Relaxed point defects in Zn2GeSiAs4 (I-4)

Each is one defect in a periodic cell, named by the atoms that it adds and removes. Nearby atoms may have rearranged, and its site needn't be the most stable one. Unless it was free, the lattice is the bulk crystal's, which may come from another functional.

One interstitial Zn atom (As24Ge6Si6Zn13, charge +1, atomic moments summing to 0.6 μB), relaxed in r2SCAN:
49
Lattice="2.8198 -8.4593 -5.5305 2.8198 8.4593 -5.5305 8.4593 -2.8198 5.5305" pbc="T T T"
Zn 5.663 -2.784 -8.271
Zn 5.628 2.812 -8.286
As 4.252 -4.257 -6.917
As 7.098 -1.344 -6.919
As 4.188 1.385 -6.91
Zn 2.832 -2.824 -5.556
Zn 2.853 -8.436 -5.516
Ge 5.661 -5.649 -5.519
Zn 8.468 -2.789 -5.515
Ge 5.65 0.018 -5.521
Zn 2.859 2.843 -5.477
As 4.283 -7.07 -4.102
As 7.017 -4.188 -4.132
As 12.701 -4.14 -4.08
As 4.262 -1.45 -4.144
As 9.914 -1.425 -4.101
As 7.012 1.476 -4.108
As 4.282 4.234 -4.088
Si 5.649 -8.448 -2.759
Si 5.575 -2.886 -2.828
Si 11.291 -2.794 -2.759
Zn 8.466 0.036 -2.796
Si 5.661 2.858 -2.761
Zn 8.394 -5.593 -2.719
Zn 2.96 -0.044 -2.674
As 6.982 -1.501 -1.466
As 9.898 -9.828 -1.364
As 7.022 -7.089 -1.39
As 4.251 -4.215 -1.404
As 9.934 -4.213 -1.446
As 1.424 -1.411 -1.39
As 4.32 1.484 -1.387
As 9.962 1.537 -1.431
As 7.021 4.252 -1.418
Zn 8.515 -0.018 -0.087
Ge 8.465 -8.44 0.024
Zn 5.655 -5.633 0.011
Ge 8.459 -2.892 -0.024
Ge 2.845 -2.813 0.003
Zn 5.642 0.002 0.017
Ge 8.5 2.944 -0.001
As 9.868 -7.002 1.407
As 7.092 -4.262 1.432
As 4.206 -1.359 1.424
As 9.854 -1.433 1.513
As 7.133 1.434 1.465
Si 8.553 -5.56 2.713
Zn 5.663 -2.784 2.764
Si 8.482 0.002 2.868

One interstitial Si atom (As24Ge6Si7Zn12, charge +4), loosely relaxed in r2SCAN:
49
Lattice="2.8198 -8.4593 -5.5305 2.8198 8.4593 -5.5305 8.4593 -2.8198 5.5305" pbc="T T T"
Zn 5.643 -2.799 -8.328
Si 8.234 -0.027 -8.333
Zn 5.559 2.801 -8.323
As 4.272 -4.198 -6.878
As 7.007 -1.395 -6.905
As 4.181 1.385 -6.935
Ge 5.588 5.442 -5.683
Ge 5.67 -5.617 -5.517
Zn 2.871 -2.786 -5.493
Zn 8.436 -2.795 -5.527
Ge 5.603 0.019 -5.533
Zn 2.826 2.834 -5.53
Zn 2.889 8.24 -5.473
Ge 11.261 -0.031 -5.358
Zn 8.394 2.951 -5.441
As 4.172 -7.046 -4.204
As 7.036 1.418 -4.151
As 7.003 -4.162 -4.107
As 12.586 -4.223 -4.098
As 9.844 -1.477 -4.059
As 4.274 -1.405 -4.088
As 4.263 4.188 -4.104
Si 8.478 -8.569 -2.95
Si 5.646 -2.778 -2.768
Zn 8.42 0.012 -2.751
Si 5.665 2.799 -2.803
Si 11.267 2.807 -2.772
Zn 8.393 5.497 -2.795
Zn 8.494 -5.423 -2.729
Si 11.262 -2.802 -2.738
Zn 2.865 0.016 -2.736
As 7.075 -7.244 -1.552
As 4.301 -4.262 -1.522
As 1.418 -1.488 -1.459
As 9.91 -9.766 -1.418
As 7.032 -1.45 -1.365
As 9.911 1.416 -1.439
As 4.287 1.477 -1.388
As 6.952 4.188 -1.396
As 9.954 -4.152 -1.327
Zn 5.635 0.009 -0.053
Ge 8.514 2.876 -0.136
Ge 8.509 -2.765 0.031
As 9.84 -6.96 1.401
As 7.138 -4.234 1.389
As 4.018 -1.424 1.407
As 9.891 -1.356 1.448
As 7.189 1.48 1.53
Si 8.631 0.063 2.811

One interstitial Si atom (As24Ge6Si7Zn12, charge +2), loosely relaxed in r2SCAN:
49
Lattice="2.8198 -8.4593 -5.5305 2.8198 8.4593 -5.5305 8.4593 -2.8198 5.5305" pbc="T T T"
Zn 5.644 -2.796 -8.29
Zn 5.615 2.826 -8.291
Si 8.433 0.067 -8.239
As 4.209 -4.234 -6.915
As 7.081 -1.363 -6.931
As 4.2 1.379 -6.925
Ge 5.617 -5.597 -5.504
Zn 2.836 -2.828 -5.499
Zn 8.43 -2.772 -5.481
Ge 5.646 0.016 -5.529
Ge 11.236 0.034 -5.471
Zn 2.85 2.846 -5.527
Zn 8.421 2.836 -5.52
Zn 2.832 8.442 -5.511
As 4.254 -7.066 -4.111
As 7.008 -4.17 -4.095
As 12.664 -4.187 -4.11
As 4.283 -1.433 -4.121
As 9.894 -1.442 -4.079
As 7.008 1.456 -4.101
As 4.273 4.239 -4.113
Si 5.617 -2.818 -2.767
Si 11.302 -2.81 -2.767
Zn 2.816 -0.036 -2.793
Zn 8.48 0.052 -2.766
Si 5.62 2.834 -2.796
Zn 8.421 -5.615 -2.749
Si 11.292 2.832 -2.732
Zn 8.311 5.51 -2.618
As 9.973 -4.25 -1.453
As 4.161 1.529 -1.485
As 9.869 -9.808 -1.358
As 7.016 -7.053 -1.372
As 4.259 -4.195 -1.422
As 7.056 -1.462 -1.414
As 1.39 -1.424 -1.405
As 9.917 1.458 -1.4
As 6.919 4.128 -1.31
Zn 5.558 0.193 -0.137
Ge 8.571 -2.872 -0.05
Ge 2.823 -2.837 -0.038
Ge 8.498 2.826 0.001
As 9.823 -6.989 1.431
As 7.098 -4.257 1.41
Si 6.746 -1.419 1.388
As 9.872 -1.365 1.416
As 4.152 -1.319 1.408
As 7.098 1.414 1.436
Si 8.492 0.008 2.797

One interstitial Si atom (As24Ge6Si7Zn12, charge +3, atomic moments summing to 0.6 μB), loosely relaxed in r2SCAN:
49
Lattice="2.8198 -8.4593 -5.5305 2.8198 8.4593 -5.5305 8.4593 -2.8198 5.5305" pbc="T T T"
Zn 5.64 -2.804 -8.311
Si 8.293 -0.018 -8.324
Zn 5.581 2.802 -8.305
As 4.243 -4.228 -6.906
As 7.032 -1.391 -6.912
As 4.184 1.371 -6.936
Ge 5.576 5.504 -5.645
Ge 5.659 -5.63 -5.532
Zn 2.849 -2.804 -5.512
Zn 8.446 -2.809 -5.525
Ge 5.615 0.01 -5.531
Zn 2.828 2.832 -5.546
Zn 8.39 2.917 -5.455
Zn 2.882 8.311 -5.467
Ge 11.256 -0.016 -5.359
As 4.206 -7.046 -4.166
As 7.007 -4.187 -4.117
As 12.616 -4.198 -4.095
As 9.845 -1.474 -4.055
As 4.277 -1.435 -4.107
As 7.02 1.426 -4.132
As 4.248 4.191 -4.111
Si 8.451 -8.488 -2.859
Si 5.646 -2.806 -2.777
Zn 2.869 -0.002 -2.754
Si 5.649 2.812 -2.8
Si 11.27 2.816 -2.774
Zn 8.446 5.539 -2.787
Zn 8.478 -5.511 -2.745
Si 11.261 -2.814 -2.741
Zn 8.427 0.02 -2.749
As 4.275 -4.231 -1.48
As 9.924 -9.786 -1.396
As 6.989 -7.152 -1.428
As 9.931 -4.182 -1.36
As 1.397 -1.459 -1.449
As 7.03 -1.461 -1.398
As 9.908 1.435 -1.432
As 4.278 1.472 -1.407
As 6.974 4.204 -1.416
Zn 5.651 0.006 -0.073
Ge 8.52 2.903 -0.109
Ge 8.494 -2.79 0.007
As 9.849 -6.97 1.424
As 7.127 -4.25 1.384
As 4.084 -1.402 1.394
As 9.897 -1.383 1.418
As 7.179 1.419 1.443
Si 8.609 0.02 2.766

One interstitial Si atom (As24Ge6Si7Zn12, charge +1, atomic moments summing to 0.5 μB), loosely relaxed in r2SCAN:
49
Lattice="2.8198 -8.4593 -5.5305 2.8198 8.4593 -5.5305 8.4593 -2.8198 5.5305" pbc="T T T"
Zn 5.637 -2.829 -8.269
Si 8.377 0.078 -8.255
As 4.228 1.365 -6.969
As 4.188 -4.277 -6.939
As 7.065 -1.36 -6.927
Zn 2.894 2.841 -5.586
Ge 5.618 -5.602 -5.517
Zn 2.846 -2.845 -5.515
Zn 8.415 -2.785 -5.486
Ge 5.642 0.012 -5.525
Ge 11.214 0.039 -5.478
Ge 5.586 5.664 -5.541
Zn 2.833 8.44 -5.513
As 4.226 -7.034 -4.119
As 7.006 -4.187 -4.086
As 12.676 -4.205 -4.114
As 9.887 -1.452 -4.082
As 4.287 -1.449 -4.118
As 7.013 1.464 -4.112
As 4.257 4.21 -4.123
Zn 2.803 -5.595 -2.77
Si 5.635 -2.812 -2.754
Si 11.306 -2.823 -2.784
Zn 2.858 -0.05 -2.776
Zn 8.471 0.043 -2.77
Si 5.61 2.817 -2.799
Zn 8.426 -5.627 -2.738
Zn 8.284 5.576 -2.608
As 6.979 -7.046 -1.375
As 9.973 -4.244 -1.449
As 4.228 -4.149 -1.404
As 1.366 -1.421 -1.432
As 7.063 -1.447 -1.403
As 4.198 1.498 -1.446
As 9.914 1.458 -1.411
As 9.876 -9.791 -1.334
As 6.92 4.131 -1.329
Zn 5.569 0.142 -0.063
Zn 5.601 -5.568 0.012
Ge 8.599 -2.839 -0.032
Ge 8.487 2.823 -0.001
As 9.808 -6.986 1.423
As 7.091 -4.206 1.428
As 9.992 -1.376 1.387
As 4.103 -1.312 1.438
Si 6.817 -1.411 1.479
As 7.113 1.416 1.451
Si 8.504 -0.083 2.713
Si 8.454 -5.619 2.773

One interstitial Ge atom (As24Ge7Si6Zn12, charge +2), relaxed in r2SCAN:
49
Lattice="2.8198 -8.4593 -5.5305 2.8198 8.4593 -5.5305 8.4593 -2.8198 5.5305" pbc="T T T"
Zn 5.66 -0.012 -11.033
Zn 5.657 -2.788 -8.294
Zn 5.611 2.832 -8.283
Si 8.427 0.065 -8.245
As 4.235 -4.212 -6.895
As 7.082 -1.357 -6.929
As 4.2 1.378 -6.922
Ge 5.625 -5.603 -5.496
Zn 2.835 -2.826 -5.486
Zn 8.427 -2.769 -5.479
Ge 5.643 0.013 -5.526
Ge 11.238 0.038 -5.474
Zn 2.846 2.841 -5.523
Zn 8.416 2.83 -5.532
As 4.249 -7.057 -4.102
As 7.006 -4.17 -4.094
As 12.668 -4.188 -4.112
As 4.276 -1.428 -4.116
As 9.899 -1.441 -4.084
As 7.004 1.457 -4.104
As 4.271 4.235 -4.114
Zn 8.417 -5.62 -2.755
Si 5.61 -2.821 -2.771
Si 11.31 -2.808 -2.772
Zn 2.8 -0.037 -2.791
Zn 8.486 0.054 -2.777
Si 5.617 2.832 -2.796
Si 11.289 2.828 -2.734
Zn 8.295 5.507 -2.606
As 9.988 -4.264 -1.468
As 4.151 1.528 -1.494
As 7.014 -7.057 -1.379
As 4.252 -4.187 -1.416
As 7.06 -1.466 -1.446
As 1.378 -1.424 -1.406
As 9.918 1.452 -1.401
As 9.888 -9.799 -1.335
As 6.91 4.122 -1.3
Ge 8.578 -2.9 -0.08
Zn 5.538 0.19 -0.147
Ge 2.808 -2.83 -0.037
Ge 8.502 2.825 -0.002
As 9.822 -6.991 1.435
As 7.094 -4.279 1.404
Ge 6.795 -1.425 1.383
As 9.861 -1.366 1.415
As 4.12 -1.32 1.405
As 7.111 1.423 1.441
Si 8.519 0.043 2.835

One interstitial Ge atom (As24Ge7Si6Zn12, charge +1, atomic moments summing to 0.5 μB), loosely relaxed in r2SCAN:
49
Lattice="2.8198 -8.4593 -5.5305 2.8198 8.4593 -5.5305 8.4593 -2.8198 5.5305" pbc="T T T"
Zn 5.662 -2.817 -8.272
Si 8.358 0.084 -8.253
As 4.223 1.363 -6.961
As 4.227 -4.237 -6.9
As 7.067 -1.352 -6.914
Zn 2.879 2.825 -5.574
Ge 5.629 -5.603 -5.494
Zn 2.843 -2.831 -5.495
Zn 8.421 -2.784 -5.483
Ge 5.636 0.011 -5.516
Ge 11.224 0.039 -5.489
Ge 5.566 5.66 -5.541
As 4.21 -7.016 -4.106
As 7.011 -4.183 -4.078
As 12.696 -4.203 -4.123
As 9.901 -1.452 -4.09
As 4.278 -1.437 -4.103
As 7.01 1.463 -4.111
As 4.25 4.199 -4.123
Zn 2.791 -5.579 -2.753
Zn 8.43 -5.641 -2.75
Si 5.628 -2.814 -2.753
Si 11.323 -2.826 -2.797
Zn 2.834 -0.045 -2.772
Zn 8.475 0.039 -2.781
Si 5.607 2.815 -2.796
Si 11.268 2.834 -2.76
Zn 8.229 5.587 -2.625
As 9.998 -4.266 -1.48
As 4.183 1.505 -1.452
As 6.983 -7.052 -1.386
As 4.227 -4.145 -1.392
As 7.074 -1.46 -1.429
As 1.354 -1.425 -1.433
As 9.916 1.447 -1.413
As 9.896 -9.785 -1.339
As 6.917 4.122 -1.32
Ge 8.618 -2.879 -0.065
Zn 5.541 0.137 -0.078
Zn 5.601 -5.585 0.004
Zn 0.024 -0.006 0.015
Ge 8.5 2.818 -0.001
As 9.806 -6.984 1.422
As 7.09 -4.233 1.415
Ge 6.853 -1.438 1.448
As 9.957 -1.37 1.403
As 4.052 -1.301 1.427
As 7.13 1.409 1.448
Si 8.549 -0.017 2.774

As in place of one Zn atom (As25Ge6Si6Zn11, charge +3), relaxed in r2SCAN:
48
Lattice="2.8198 -8.4593 -5.5305 2.8198 8.4593 -5.5305 8.4593 -2.8198 5.5305" pbc="T T T"
Zn 5.727 -2.848 -8.272
Si 8.463 -0.069 -8.268
Zn 5.544 2.862 -8.26
As 4.187 -4.248 -6.952
As 7.068 -1.382 -6.9
As 4.2 1.367 -6.92
Ge 5.676 -5.606 -5.614
Zn 8.443 -2.855 -5.519
Ge 5.624 -0.002 -5.508
Ge 11.22 0.017 -5.458
Zn 2.833 2.833 -5.543
Zn 8.439 2.798 -5.54
Ge 5.684 5.607 -5.466
As 2.83 8.449 -5.519
As 4.278 -7.015 -4.081
As 12.629 -4.258 -4.076
As 6.977 -4.218 -4.096
As 4.239 -1.459 -4.116
As 9.87 -1.467 -4.107
As 7.017 1.431 -4.126
As 4.273 4.175 -4.118
Zn 8.454 -5.625 -2.772
Si 5.622 -2.811 -2.769
Zn 8.429 -0.009 -2.77
Zn 2.855 0.079 -2.813
Si 5.653 2.8 -2.786
Si 11.201 2.813 -2.803
Zn 8.448 5.549 -2.784
Si 11.264 -2.77 -2.744
As 1.435 -1.457 -1.453
As 9.866 -9.819 -1.429
As 7.022 -7.095 -1.437
As 4.25 -4.189 -1.427
As 9.907 -4.204 -1.434
As 7.007 -1.453 -1.413
As 4.29 1.436 -1.415
As 9.904 1.417 -1.432
As 6.994 4.177 -1.405
Ge 8.445 2.774 -0.074
Zn 11.272 -5.622 -0.015
Ge 8.469 -2.81 -0.036
Zn 5.671 0.009 0.002
As 9.825 -6.978 1.405
As 7.083 -4.259 1.357
As 4.235 -1.366 1.436
As 9.845 -1.372 1.374
As 7.092 1.387 1.44
Si 8.527 0.008 2.723

Zn in place of one As atom (As23Ge6Si6Zn13, charge +1), loosely relaxed in r2SCAN:
48
Lattice="2.8198 -8.4593 -5.5305 2.8198 8.4593 -5.5305 8.4593 -2.8198 5.5305" pbc="T T T"
Zn 5.601 -2.902 -8.361
Si 8.43 -0.063 -8.337
Zn 5.604 2.786 -8.296
As 7.068 -1.487 -7.053
As 4.174 1.324 -6.955
As 4.177 -4.267 -6.937
Ge 5.741 -0.051 -5.643
Ge 5.614 -5.636 -5.524
Zn 8.383 -2.783 -5.493
Zn 2.83 2.774 -5.528
Ge 5.644 5.63 -5.521
As 4.294 -1.425 -4.177
As 4.255 -7.098 -4.118
As 7 -4.216 -4.108
As 12.661 -4.2 -4.119
As 9.91 -1.453 -4.143
Zn 6.82 1.426 -4.106
As 4.314 4.135 -4.14
Zn 8.428 -5.661 -2.756
Si 11.26 -2.851 -2.767
Si 5.622 -2.823 -2.809
Zn 2.879 0.01 -2.792
Zn 8.441 5.672 -2.735
Zn 8.648 -0.086 -2.625
Si 5.718 2.922 -2.639
As 9.924 -9.844 -1.402
As 7.009 -7.191 -1.417
As 4.241 -4.207 -1.416
As 9.859 -4.195 -1.412
As 1.426 -1.444 -1.428
As 6.973 -1.412 -1.448
As 4.267 1.506 -1.417
As 9.913 1.516 -1.383
As 7.031 4.301 -1.3
Zn 5.878 -5.5 -0.17
Ge 8.493 -8.482 0.007
Zn 11.261 -5.62 -0.009
Ge 8.456 -2.773 -0.013
Zn 0.023 -0.029 -0.009
Zn 5.609 0.036 -0.016
Ge 8.433 2.854 0.037
As 9.841 -7.009 1.411
As 4.214 -1.381 1.39
As 9.83 -1.361 1.432
As 7.07 1.369 1.416
As 7.09 -4.221 1.453
Si 8.493 -5.626 2.758
Si 8.447 0.004 2.772

Zn in place of one As atom (As23Ge6Si6Zn13, charge +3), relaxed in r2SCAN:
48
Lattice="2.8198 -8.4593 -5.5305 2.8198 8.4593 -5.5305 8.4593 -2.8198 5.5305" pbc="T T T"
Zn 5.606 -2.876 -8.331
Si 8.453 -0.036 -8.316
Zn 5.61 2.8 -8.299
As 7.129 -1.481 -7.025
As 4.196 -4.277 -6.949
As 4.244 1.33 -6.928
Ge 5.753 -0.083 -5.58
Ge 5.605 -5.642 -5.492
Zn 8.428 -2.797 -5.446
As 4.307 -1.443 -4.174
As 4.275 4.159 -4.188
As 4.246 -7.104 -4.117
As 7.006 -4.214 -4.111
As 12.686 -4.191 -4.143
As 9.979 -1.494 -4.125
Zn 6.847 1.448 -3.996
Zn 8.444 -5.663 -2.751
Si 5.616 -2.836 -2.779
Zn 2.834 0.014 -2.829
Si 11.314 -2.875 -2.711
Zn 8.666 -0.174 -2.615
Si 5.593 2.982 -2.623
As 1.415 -1.43 -1.451
As 9.908 -9.838 -1.425
As 7.03 -7.17 -1.406
As 4.224 -4.214 -1.415
As 9.862 -4.197 -1.412
As 6.965 -1.42 -1.437
As 4.233 1.486 -1.448
As 9.892 1.51 -1.435
As 7.032 4.286 -1.346
Zn 5.832 -5.517 -0.172
Ge 8.513 -8.474 0.029
Zn 11.255 -5.632 -0.025
Ge 2.81 -2.798 -0.004
Ge 8.441 -2.786 -0.014
Zn 0.023 -0.007 -0.027
Zn 11.261 -0.039 -0.041
Zn 5.604 0.059 -0.032
Ge 8.432 2.84 0.044
As 9.857 -7.003 1.413
As 7.061 -4.235 1.446
As 4.213 -1.358 1.365
As 9.824 -1.367 1.393
As 7.061 1.375 1.406
Si 8.482 -5.617 2.742
Zn 5.603 -2.767 2.771
Si 8.447 -0.002 2.758

Zn in place of one As atom (As23Ge6Si6Zn13, charge -1), relaxed in r2SCAN:
48
Lattice="2.8198 -8.4593 -5.5305 2.8198 8.4593 -5.5305 8.4593 -2.8198 5.5305" pbc="T T T"
Zn 5.619 -2.835 -8.324
Si 8.456 -0.046 -8.291
Zn 5.635 2.807 -8.203
As 7.034 -1.399 -6.974
As 4.155 -4.257 -6.943
As 4.15 1.317 -6.931
Ge 5.556 -5.637 -5.484
Zn 8.396 -2.789 -5.533
Ge 5.657 0.006 -5.498
Zn 2.853 2.839 -5.545
Ge 5.673 5.583 -5.496
Zn 8.637 2.543 -5.332
As 9.914 -1.445 -4.175
As 4.231 -7.102 -4.058
As 6.976 -4.193 -4.116
As 12.646 -4.191 -4.13
As 4.228 -1.505 -4.145
Zn 6.858 1.512 -4.111
As 4.269 4.183 -4.098
Zn 8.655 0.185 -2.93
Zn 8.464 -5.637 -2.824
Si 11.262 -2.815 -2.797
Zn 2.868 -0.001 -2.79
Zn 8.451 5.603 -2.767
Si 5.604 -2.852 -2.747
Si 5.611 2.797 -2.666
As 7.027 -1.321 -1.569
As 7.09 -7.14 -1.463
As 9.954 -9.876 -1.44
As 9.862 -4.164 -1.445
As 1.459 -1.466 -1.404
As 9.95 1.535 -1.409
As 6.971 4.24 -1.364
As 4.342 -4.303 -1.269
As 4.179 1.492 -1.349
Ge 8.456 -2.719 -0.073
Ge 8.517 -8.501 -0.036
Zn 11.209 -5.64 -0.017
Zn 0.048 -0.033 -0.003
Zn 5.622 0.005 -0.045
Ge 8.447 2.864 -0.018
As 9.846 -7.038 1.434
As 7.128 -4.222 1.365
As 4.214 -1.386 1.405
As 9.861 -1.353 1.39
As 7.099 1.373 1.37
Si 8.511 -5.585 2.742
Si 8.466 -0.004 2.734

Zn in place of one As atom (As23Ge6Si6Zn13, charge -3), loosely relaxed in r2SCAN:
48
Lattice="2.8198 -8.4593 -5.5305 2.8198 8.4593 -5.5305 8.4593 -2.8198 5.5305" pbc="T T T"
Zn 5.612 -2.844 -8.304
Si 8.507 -0.06 -8.275
Zn 5.71 2.842 -8.142
As 7.052 -1.412 -6.968
As 4.08 -4.241 -6.945
As 4.175 1.318 -6.934
Ge 5.495 -5.604 -5.485
Zn 8.391 -2.823 -5.502
Ge 5.625 -0.022 -5.498
Ge 5.711 5.57 -5.47
Zn 2.878 8.405 -5.503
Zn 2.858 2.714 -5.416
Zn 8.548 2.363 -5.019
As 4.092 -1.496 -4.244
As 9.942 -1.493 -4.162
As 6.907 -4.16 -4.093
As 12.632 -4.213 -4.113
As 4.273 4.19 -4.064
As 4.245 -7.121 -4.023
Zn 6.749 1.204 -3.853
Zn 8.793 0.306 -3.074
Zn 8.403 -5.625 -2.776
Si 11.252 -2.845 -2.763
Si 5.548 -2.683 -2.814
Zn 2.796 0.004 -2.791
Zn 8.505 5.514 -2.757
Si 5.604 2.8 -2.695
Si 11.318 2.755 -2.635
As 6.942 -0.958 -1.907
As 9.968 -9.897 -1.43
As 7.041 -7.13 -1.36
As 9.772 -4.112 -1.433
As 1.472 -1.504 -1.353
As 4.109 1.549 -1.37
As 9.973 1.396 -1.26
As 6.967 4.206 -1.347
As 4.453 -4.228 -1.247
Zn 11.063 -5.635 -0.056
Ge 8.128 -2.703 -0.134
Zn 5.592 0.055 -0.133
Ge 8.537 -8.53 -0.011
Ge 8.433 2.807 0.011
As 9.744 -1.458 1.376
As 4.288 -1.398 1.413
As 7.035 1.357 1.396
As 9.856 -7.077 1.487
As 7.196 -4.401 1.51
Si 8.457 -0.034 2.712

Zn in place of one As atom (As23Ge6Si6Zn13, charge -2, atomic moments summing to 0.5 μB), loosely relaxed in r2SCAN:
48
Lattice="2.8198 -8.4593 -5.5305 2.8198 8.4593 -5.5305 8.4593 -2.8198 5.5305" pbc="T T T"
Zn 5.575 -2.814 -8.298
Si 8.453 -0.064 -8.27
Zn 5.627 2.808 -8.154
As 7.022 -1.413 -6.951
As 4.133 -4.278 -6.926
As 4.14 1.291 -6.919
Ge 5.545 -5.664 -5.475
Zn 8.381 -2.806 -5.491
Ge 11.326 -0.076 -5.531
Ge 5.653 0.002 -5.48
Zn 2.842 2.8 -5.51
Ge 5.668 5.556 -5.473
Zn 2.868 8.403 -5.504
Zn 8.584 2.485 -5.235
As 4.199 -1.502 -4.156
As 6.94 -4.204 -4.088
As 12.607 -4.195 -4.12
As 9.88 -1.449 -4.133
Zn 6.787 1.468 -4.057
As 4.209 4.216 -4.069
As 4.218 -7.115 -4.025
Zn 8.582 0.276 -3.029
Zn 8.427 -5.651 -2.782
Si 11.228 -2.821 -2.784
Zn 2.842 -0.006 -2.779
Si 5.57 -2.826 -2.735
Si 5.58 2.835 -2.704
Zn 8.441 5.587 -2.742
As 7.041 -1.316 -1.589
As 9.953 -9.894 -1.418
As 7.063 -7.163 -1.409
As 9.845 -4.184 -1.426
As 1.458 -1.489 -1.377
As 4.181 1.499 -1.364
As 9.928 1.465 -1.374
As 6.946 4.228 -1.346
As 4.363 -4.312 -1.24
Ge 8.386 -2.769 -0.052
Zn 5.626 -0.006 -0.074
Zn 11.183 -5.66 0.001
Ge 8.429 2.83 -0.013
As 7.117 -4.287 1.432
As 4.217 -1.394 1.413
As 9.823 -1.391 1.399
As 7.065 1.361 1.393
As 9.834 -7.059 1.464
Si 8.452 -0.023 2.74
Si 8.491 -5.63 2.806

Zn in place of one Si atom (As24Ge6Si5Zn13, charge -2), relaxed in r2SCAN:
48
Lattice="2.8198 -8.4593 -5.5305 2.8198 8.4593 -5.5305 8.4593 -2.8198 5.5305" pbc="T T T"
Zn 5.645 -0.005 -11.046
Zn 5.683 -2.84 -8.341
Si 8.462 -0.031 -8.297
Zn 5.616 2.818 -8.255
As 4.222 -4.27 -6.936
As 7.105 -1.416 -6.944
As 4.196 1.347 -6.9
Ge 5.636 -5.705 -5.531
Zn 2.841 -2.81 -5.53
Zn 8.53 -2.831 -5.521
Ge 5.711 -0.013 -5.529
Zn 8.447 2.759 -5.543
Ge 5.57 5.639 -5.531
As 4.249 4.203 -4.157
As 4.245 -7.088 -4.071
As 6.998 -4.198 -4.134
As 12.672 -4.199 -4.081
As 4.279 -1.426 -4.118
As 9.932 -1.434 -4.089
As 7.029 1.413 -4.148
Zn 8.477 -5.641 -2.809
Si 5.626 -2.834 -2.772
Si 11.302 -2.818 -2.762
Zn 8.431 0.006 -2.82
Zn 5.641 2.809 -2.768
Si 11.248 2.822 -2.778
Zn 2.817 0.024 -2.748
Zn 8.455 5.619 -2.705
As 9.928 -9.819 -1.416
As 7.043 -7.098 -1.443
As 4.248 -4.18 -1.392
As 9.901 -4.188 -1.419
As 1.354 -1.434 -1.45
As 7.005 -1.447 -1.42
As 4.229 1.423 -1.386
As 9.86 1.454 -1.441
As 7.044 4.194 -1.38
Ge 8.472 -8.458 -0.004
Ge 8.451 -2.81 -0.006
Zn 5.577 -0.011 0.002
Zn 11.274 0.064 -0.022
Ge 8.469 2.872 -0.009
As 9.835 -7.002 1.418
As 7.064 -4.266 1.39
As 4.182 -1.416 1.426
As 9.838 -1.354 1.395
As 7.106 1.37 1.379
Si 8.474 0.02 2.756

Zn in place of one Si atom (As24Ge6Si5Zn13, charge -1, atomic moments summing to 0.6 μB), relaxed in r2SCAN:
48
Lattice="2.8198 -8.4593 -5.5305 2.8198 8.4593 -5.5305 8.4593 -2.8198 5.5305" pbc="T T T"
Zn 5.648 -0.003 -11.045
Zn 5.69 -2.857 -8.322
Si 8.46 -0.028 -8.29
Zn 5.616 2.82 -8.261
As 4.228 -4.274 -6.935
As 7.107 -1.418 -6.945
As 4.193 1.354 -6.914
Zn 8.46 2.778 -5.558
Ge 5.633 -5.702 -5.51
Zn 2.839 -2.81 -5.53
Zn 8.519 -2.838 -5.523
Ge 5.695 -0.011 -5.533
Ge 5.59 5.641 -5.535
As 7.023 1.445 -4.173
As 4.253 4.185 -4.19
As 4.242 -7.092 -4.07
As 7.007 -4.202 -4.135
As 12.686 -4.2 -4.081
As 4.276 -1.426 -4.125
As 9.921 -1.439 -4.099
Zn 8.476 -5.644 -2.805
Si 5.631 -2.83 -2.781
Si 11.296 -2.823 -2.753
Zn 2.814 0.015 -2.751
Zn 8.418 0.014 -2.802
Si 11.255 2.822 -2.778
Zn 5.634 2.811 -2.712
Zn 8.471 5.63 -2.712
As 9.927 -9.82 -1.412
As 7.049 -7.1 -1.442
As 4.253 -4.18 -1.41
As 9.899 -4.194 -1.421
As 1.353 -1.432 -1.448
As 7.001 -1.442 -1.425
As 4.208 1.42 -1.387
As 9.852 1.463 -1.444
As 7.068 4.205 -1.387
Ge 8.47 -8.459 0.003
Ge 8.452 -2.811 -0.006
Zn 5.58 -0.011 0.001
Zn 11.257 0.037 -0.025
Ge 8.471 2.869 0.016
As 9.839 -7.004 1.414
As 7.066 -4.261 1.387
As 4.186 -1.408 1.425
As 9.833 -1.358 1.396
As 7.102 1.366 1.379
Si 8.472 0.018 2.765

Zn in place of one Ge atom (As24Ge5Si6Zn13, charge -2), relaxed in r2SCAN:
48
Lattice="2.8198 -8.4593 -5.5305 2.8198 8.4593 -5.5305 8.4593 -2.8198 5.5305" pbc="T T T"
Zn 5.635 -0.008 -11.034
Zn 5.698 -2.801 -8.288
Si 8.453 -0.061 -8.298
Zn 5.577 2.797 -8.28
As 4.206 -4.266 -6.945
As 7.075 -1.339 -6.947
As 4.189 1.336 -6.936
Zn 8.42 -2.788 -5.577
Zn 2.859 2.795 -5.568
Ge 5.646 -5.651 -5.533
Zn 2.842 -2.801 -5.502
Zn 5.639 -0.001 -5.538
Ge 11.257 0.005 -5.528
Zn 8.446 2.776 -5.472
Ge 5.652 5.613 -5.529
As 4.276 -7.09 -4.104
As 7 -4.182 -4.121
As 12.632 -4.181 -4.083
As 4.295 -1.45 -4.13
As 9.863 -1.439 -4.136
As 6.984 1.424 -4.116
As 4.278 4.174 -4.117
Zn 8.449 -5.628 -2.769
Si 5.576 -2.834 -2.78
Si 11.263 -2.756 -2.76
Zn 2.843 -0.063 -2.782
Zn 8.45 0.054 -2.778
Si 5.695 2.809 -2.785
Si 11.276 2.816 -2.759
Zn 8.451 5.639 -2.763
As 9.902 -9.826 -1.403
As 7.006 -7.099 -1.426
As 4.264 -4.241 -1.396
As 9.909 -4.185 -1.417
As 1.374 -1.457 -1.389
As 7.022 -1.474 -1.444
As 4.267 1.455 -1.436
As 9.91 1.452 -1.383
As 7.008 4.202 -1.385
Ge 8.462 -2.817 -0.005
Zn 5.659 -0.004 -0.045
Ge 8.468 2.842 0.002
As 9.822 -7.003 1.399
As 7.093 -4.263 1.415
As 4.221 -1.37 1.381
As 9.848 -1.378 1.417
As 7.089 1.375 1.403
Si 8.468 -0.003 2.759
